Relaxed crystal structures

CuAsO3 (C2/m), relaxed in r2SCAN:
{"group": "C2/m", "cell": {"a": 4.935, "b": 8.398, "c": 5.48, "beta": 109.04}, "sites": [["Cu", "4i", 0.2217, 0, 0.4256], ["As", "4g", 0, 0.3291, 0], ["O", "4i", 0.3055, 0, 0.7989], ["O", "8j", 0.2403, 0.3149, 0.8029]]}

PbZnO3 (R-3), relaxed in r2SCAN:
{"group": "R-3", "cell": {"a": 5.46, "c": 14.259}, "sites": [["Zn", "6c", 0, 0, 0.3598], ["Pb", "6c", 0, 0, 0.1411], ["O", "18f", 0.2937, -0.0088, 0.2518]]}

TlAsO3 (P21), relaxed in r2SCAN:
{"group": "P2_1", "cell": {"a": 6.913, "b": 4.473, "c": 6.394, "beta": 70.56}, "sites": [["Tl", "2a", 0.2929, 0.38, 0.3244], ["As", "2a", 0.1461, 0.0242, 0.86], ["O", "2a", 0.8501, 0.3626, 0.3723], ["O", "2a", 0.3456, 0.1969, 0.8881], ["O", "2a", 0.0656, 0.7723, 0.0855]]}

AgSbO3 (Pn-3), relaxed in r2SCAN:
{"group": "Pn-3", "origin": 2, "cell": {"a": 9.412}, "sites": [["Ag", "4b", 0, 0, 0], ["Ag", "8e", 0.4122, 0.4122, 0.4122], ["Sb", "12g", 0.4102, 0.75, 0.25], ["O", "12f", 0.6109, 0.25, 0.25], ["O", "24h", 0.5835, 0.2513, 0.5373]]}
